Relaxed surfaces of AlCrO2 (R-3m)

Miller indices refer to the conventional cell with roughly a = 2.9 Å, c = 17.8 Å. A slab's termination, or an adsorbate's site, needn't be the most stable one. Unless it was free, the lattice is the bulk crystal's, which may come from another functional.

A (01-12) slab (20 Al, 20 Cr and 40 O atoms), relaxed in r2SCAN:
80
Lattice="5.6852 0 0 2.8423 12.2572 0 0 0 24.8756" pbc="T T F"
O 2.829 1.835 7.149
O 5.671 1.835 7.149
O 2.856 7.964 7.149
O 5.699 7.964 7.149
Cr 2.762 3.728 7.688
Cr 5.604 3.728 7.688
Cr 2.924 9.857 7.687
Cr 5.766 9.857 7.687
Al 1.415 0.866 7.757
Al 4.257 0.866 7.757
Al 4.27 6.994 7.757
Al 7.113 6.994 7.757
O 2.824 5.701 8.1
O 5.667 5.701 8.1
O 2.86 11.83 8.1
O 5.703 11.83 8.1
O 1.436 1.157 9.572
O 4.278 1.157 9.572
O 4.249 7.285 9.572
O 7.092 7.285 9.572
Cr 1.536 3.081 10.071
Cr 4.379 3.081 10.071
Al 2.842 6.12 10.054
Al 5.685 6.12 10.054
Cr 4.149 9.209 10.071
Cr 6.991 9.209 10.071
Al 2.843 12.249 10.054
Al 5.685 12.249 10.054
O 1.434 4.984 10.569
O 4.276 4.984 10.569
O 4.251 11.112 10.569
O 7.093 11.112 10.569
O 2.832 0.48 11.908
O 5.674 0.48 11.908
O 2.854 6.609 11.908
O 5.696 6.609 11.908
Cr 2.752 2.398 12.438
Cr 5.595 2.398 12.438
Al 1.421 5.462 12.438
Al 4.264 5.462 12.438
Cr 2.933 8.526 12.438
Cr 5.775 8.526 12.438
Al 4.264 11.591 12.438
Al 7.106 11.591 12.438
O 2.831 4.315 12.968
O 5.674 4.315 12.968
O 2.853 10.444 12.968
O 5.696 10.444 12.968
O 1.409 5.94 14.307
O 4.251 5.94 14.307
O 4.277 12.069 14.307
O 7.119 12.069 14.307
Cr 1.536 1.715 14.805
Cr 4.379 1.715 14.805
Al 2.843 4.804 14.822
Al 5.685 4.804 14.822
Cr 4.149 7.843 14.805
Cr 6.991 7.843 14.805
Al 2.842 10.933 14.822
Al 5.685 10.933 14.822
O 1.436 3.639 15.304
O 4.278 3.639 15.304
O 4.249 9.767 15.303
O 7.092 9.767 15.303
O 2.861 5.223 16.776
O 5.703 5.223 16.776
O 2.825 11.352 16.776
O 5.667 11.352 16.776
Al 1.415 3.93 17.119
Al 4.257 3.93 17.119
Al 4.27 10.058 17.118
Al 7.113 10.058 17.118
Cr 2.761 1.067 17.188
Cr 5.604 1.067 17.188
Cr 2.923 7.196 17.188
Cr 5.766 7.196 17.188
O 2.829 2.96 17.727
O 5.671 2.96 17.727
O 2.856 9.089 17.727
O 5.699 9.089 17.727

A (01-15) slab (24 Al, 24 Cr and 48 O atoms), relaxed in r2SCAN:
96
Lattice="5.6852 0 0 2.8422 14.4015 0 0 0 26.4455" pbc="T T F"
Cr 1.914 7.423 7.537
Cr 4.756 7.423 7.537
O 3.855 11.324 8.001
O 6.698 11.324 8.001
O 2.243 3.941 8.07
O 5.086 3.941 8.07
O 3.271 8.763 8.156
O 6.114 8.763 8.157
Al 0.81 2.761 8.347
Al 3.652 2.761 8.347
O 2.221 1.535 8.374
O 5.063 1.535 8.375
Al 2.432 10.364 8.387
Al 5.274 10.365 8.387
Cr 2.287 5.544 9.069
Cr 5.13 5.544 9.069
Cr 3.818 12.945 9.201
Cr 6.661 12.945 9.201
O 2.101 9.827 10.095
O 4.943 9.827 10.095
Al 2.221 1.361 10.224
Al 5.064 1.361 10.224
O 0.792 2.623 10.222
O 3.634 2.624 10.222
Al 3.519 8.531 10.215
Al 6.361 8.531 10.215
O 2.111 7.291 10.271
O 4.954 7.291 10.271
O 0.807 0.093 10.37
O 3.649 0.093 10.37
Cr 4.9 11.496 11.248
Cr 7.743 11.495 11.248
Cr 3.513 4.273 11.251
Cr 6.356 4.273 11.251
O 3.547 8.407 12.096
O 6.389 8.407 12.096
O 2.218 1.212 12.159
O 5.061 1.212 12.159
Al 2.114 7.14 12.237
Al 4.957 7.14 12.237
Al 3.625 14.365 12.266
Al 6.468 14.365 12.266
O 3.531 5.897 12.376
O 6.373 5.897 12.376
O 5.029 13.091 12.376
O 7.871 13.091 12.376
Cr 3.671 10.057 13.246
Cr 6.513 10.057 13.246
Cr 2.25 2.831 13.292
Cr 5.093 2.831 13.292
O 2.11 6.99 14.16
O 4.952 6.99 14.16
O 3.608 14.198 14.163
O 6.45 14.198 14.163
Al 3.536 5.748 14.299
Al 6.379 5.747 14.299
Al 5.047 12.924 14.273
Al 7.889 12.924 14.273
O 2.126 4.481 14.441
O 4.968 4.481 14.441
O 3.639 11.675 14.38
O 6.482 11.675 14.38
Cr 0.637 1.393 15.291
Cr 3.48 1.392 15.291
Cr 2.092 8.614 15.287
Cr 4.935 8.614 15.287
O 5.071 12.794 16.169
O 7.913 12.794 16.169
Al 2.098 4.358 16.322
Al 4.94 4.358 16.322
O 3.533 5.597 16.265
O 6.375 5.597 16.265
O 2.213 10.263 16.316
O 5.055 10.263 16.316
Al 3.642 11.526 16.315
Al 6.485 11.526 16.315
O 0.68 3.061 16.442
O 3.522 3.062 16.442
Cr 5.24 14.344 17.338
Cr 8.083 14.344 17.338
Cr 3.709 7.342 17.467
Cr 6.551 7.342 17.467
Al 1.011 2.525 18.151
Al 3.853 2.524 18.15
Al 2.231 10.124 18.191
Al 5.073 10.124 18.191
O 3.642 11.351 18.164
O 6.484 11.351 18.165
O 1.851 4.127 18.38
O 4.694 4.126 18.379
O 2.434 1.566 18.536
O 5.277 1.566 18.537
O 3.664 8.944 18.468
O 6.507 8.944 18.468
Cr 3.336 5.465 19.003
Cr 6.178 5.465 19.003

A (11-20) slab (32 Al, 32 Cr and 64 O atoms), relaxed in r2SCAN:
128
Lattice="6.1261 0 0 -0.8407 18.9964 0 0 0 24.3583" pbc="T T F"
O 1.197 0.729 7.113
O 0.125 4.025 7.128
O 2.526 5.466 7.137
O 1.462 8.778 7.103
O 3.84 10.227 7.113
O 2.767 13.524 7.128
O 5.168 14.964 7.137
O 4.105 18.276 7.103
Cr -0.416 9.486 7.166
Cr 2.226 18.985 7.166
Cr 4.353 4.637 7.256
Cr 0.87 14.135 7.256
Al 0.664 2.375 7.417
Al 1.997 7.129 7.413
Al 3.307 11.873 7.417
Al 4.64 16.627 7.413
Al 0.002 0.007 8.48
Al 1.323 4.76 8.494
Al 2.645 9.505 8.48
Al 3.965 14.258 8.494
O 5.599 1.798 8.638
O 1.848 2.949 8.644
O 0.799 6.568 8.627
Cr 5.083 7.255 8.642
O 3.176 7.717 8.635
O 2.116 11.297 8.638
O 4.491 12.447 8.644
O 3.442 16.066 8.627
Cr 1.6 16.753 8.642
O -0.307 17.215 8.635
Cr 3.702 2.292 8.67
Cr 0.219 11.791 8.67
O 1.15 0.558 10.016
O 0.18 4.229 10.001
Cr 4.412 4.847 9.968
O 2.479 5.323 10.007
O 1.495 8.958 10.015
O 3.792 10.056 10.016
O 2.823 13.727 10.001
Cr 0.928 14.345 9.968
O 5.121 14.821 10.007
O 4.138 18.456 10.015
Al 0.667 2.392 10.1
Al 1.986 7.142 10.103
Cr 5.686 9.435 10.079
Al 3.309 11.89 10.1
Al 4.628 16.64 10.103
Cr 2.203 18.934 10.079
Al 0.004 0.023 11.429
Cr 3.748 2.469 11.435
Al 1.328 4.773 11.432
Al 2.647 9.521 11.429
Cr 0.264 11.967 11.435
Al 3.97 14.271 11.432
O 5.638 1.874 11.474
O 1.821 2.944 11.476
O 0.832 6.6 11.487
Cr 5.028 7.07 11.55
O 3.137 7.672 11.49
O 2.155 11.372 11.474
O 4.464 12.442 11.476
O 3.474 16.098 11.487
Cr 1.545 16.568 11.55
O -0.346 17.17 11.49
Cr 3.09 0.107 12.809
Cr -0.393 9.606 12.809
O 1.16 0.577 12.871
Al 0.664 2.404 12.927
O 0.171 4.233 12.882
Cr 4.37 4.708 12.923
O 2.48 5.303 12.885
Al 1.988 7.154 12.929
O 1.498 9.003 12.868
O 3.803 10.075 12.871
Al 3.307 11.902 12.927
O 2.813 13.732 12.882
Cr 0.887 14.206 12.923
O 5.123 14.801 12.885
Al 4.631 16.652 12.929
O 4.14 18.501 12.868
Al 0.006 0.036 14.255
Al 1.326 4.785 14.258
O 0.842 6.619 14.342
Cr 5.074 7.24 14.279
O 3.14 7.717 14.343
Al 2.649 9.534 14.255
Al 3.968 14.284 14.258
O 3.485 16.117 14.342
Cr 1.591 16.738 14.279
O -0.344 17.215 14.343
O 5.64 1.854 14.351
Cr 3.707 2.33 14.391
O 1.812 2.948 14.357
O 2.156 11.352 14.351
Cr 0.223 11.828 14.391
O 4.455 12.447 14.357
O 1.193 0.609 15.731
O 0.144 4.228 15.714
Cr 4.416 4.885 15.688
O 2.519 5.379 15.72
O 1.459 8.958 15.723
Cr 5.678 9.42 15.716
O 3.836 10.107 15.731
O 2.786 13.726 15.714
Cr 0.932 14.383 15.688
O 5.162 14.877 15.72
O 4.101 18.456 15.723
Cr 2.194 18.919 15.716
Al 0.67 2.417 15.864
Al 1.99 7.17 15.878
Al 3.312 11.915 15.864
Al 4.633 16.668 15.878
Al 6.121 0.048 16.945
Al 1.328 4.803 16.941
Al 2.638 9.547 16.945
Al 3.97 14.301 16.941
Cr 3.765 2.54 17.102
Cr 0.281 12.038 17.102
O 5.593 1.711 17.221
O 1.867 3.152 17.23
O 0.795 6.448 17.245
Cr 5.051 7.189 17.192
O 2.109 11.209 17.221
O 4.51 12.65 17.23
O 3.438 15.947 17.245
Cr 1.568 16.687 17.192
O 3.172 7.897 17.255
O -0.311 17.395 17.255

A (01-18) slab (28 Al, 28 Cr and 56 O atoms), relaxed in r2SCAN:
112
Lattice="5.6852 0 0 2.842 17.7066 0 0 0 24.5192" pbc="T T F"
Cr 4.244 2.477 6.833
Cr 7.099 11.331 6.833
O 2.869 4.227 7.17
O 5.606 4.243 7.171
O 2.794 13.089 7.169
O 5.744 13.089 7.173
Cr 1.202 1.225 7.31
Cr 4.459 10.077 7.312
O 2.779 6.679 7.419
O 5.644 6.69 7.429
Al 4.286 14.356 7.45
O 2.885 15.539 7.428
O 5.698 15.537 7.42
Al 1.376 5.507 7.451
Al 4.219 5.559 7.498
Al 7.126 14.416 7.499
O 1.382 2.42 8.779
O 4.234 2.447 8.763
Cr 2.753 8.045 8.848
Cr 5.568 8.066 8.836
O 4.279 11.272 8.78
O 7.113 11.301 8.764
Cr 2.951 16.915 8.836
Cr 5.735 16.901 8.849
Al 2.809 3.688 9.014
Al 5.659 3.699 9.028
Al 2.853 12.543 9.016
Al 5.688 12.552 9.028
O 1.399 4.907 9.204
O 4.238 4.924 9.24
O 4.263 13.758 9.203
O 7.109 13.779 9.242
O 2.84 0.532 10.384
O 5.677 0.527 10.382
O 2.821 9.384 10.382
O 5.671 9.383 10.383
Al 1.403 1.775 10.587
Al 4.246 1.773 10.572
Cr 1.489 6.275 10.643
Al 4.259 10.628 10.589
Al 7.102 10.627 10.571
Cr 4.165 15.128 10.641
Cr 4.345 6.282 10.652
Cr 7.011 15.135 10.655
O 2.809 3.044 10.778
O 5.651 3.045 10.785
O 2.853 11.897 10.777
O 5.697 11.899 10.786
O 1.418 7.581 12.112
O 4.261 7.589 12.116
O 4.243 16.435 12.113
O 7.087 16.442 12.116
Cr 2.73 4.4 12.249
Cr 2.933 13.253 12.25
Cr 5.572 4.4 12.258
Al 2.828 8.826 12.251
Al 5.677 8.827 12.257
Cr 5.774 13.253 12.259
Al 5.673 17.68 12.254
Al 8.516 17.68 12.254
O 1.418 1.212 12.392
O 4.262 1.219 12.395
O 4.244 10.064 12.392
O 7.087 10.072 12.396
O 2.808 5.754 13.722
O 5.652 5.756 13.73
O 2.853 14.609 13.723
O 5.696 14.609 13.73
Cr 1.494 2.518 13.853
Cr 4.34 2.525 13.867
Al 1.403 7.027 13.937
Al 4.246 7.026 13.919
Cr 4.16 11.371 13.856
Cr 7.016 11.378 13.865
Al 4.258 15.881 13.936
Al 7.102 15.879 13.921
O 2.834 8.271 14.124
O 5.684 8.269 14.126
O 2.828 17.126 14.126
O 5.665 17.121 14.124
O 1.396 3.874 15.267
O 4.242 3.895 15.305
O 4.267 12.729 15.268
O 7.106 12.747 15.304
Al 2.817 5.102 15.48
Al 5.652 5.111 15.492
Al 2.846 13.954 15.479
Al 5.696 13.965 15.493
Cr 5.554 0.738 15.672
Cr 2.77 0.753 15.658
O 1.392 6.353 15.745
O 4.226 6.381 15.728
Cr 2.936 9.588 15.672
Cr 5.752 9.608 15.66
O 4.27 15.206 15.745
O 7.122 15.233 15.729
Al 1.38 3.238 17.009
Al 4.286 12.095 17.01
O 2.807 2.116 17.087
O 5.62 2.115 17.08
Al 4.219 3.298 17.058
O 2.861 10.963 17.079
O 5.726 10.974 17.089
Al 7.129 12.147 17.057
Cr 4.044 7.577 17.196
Cr 7.301 16.428 17.198
O 2.762 4.564 17.335
O 5.712 4.565 17.339
O 2.9 13.41 17.336
O 5.636 13.425 17.338
Cr 1.405 6.322 17.675
Cr 4.259 15.176 17.675
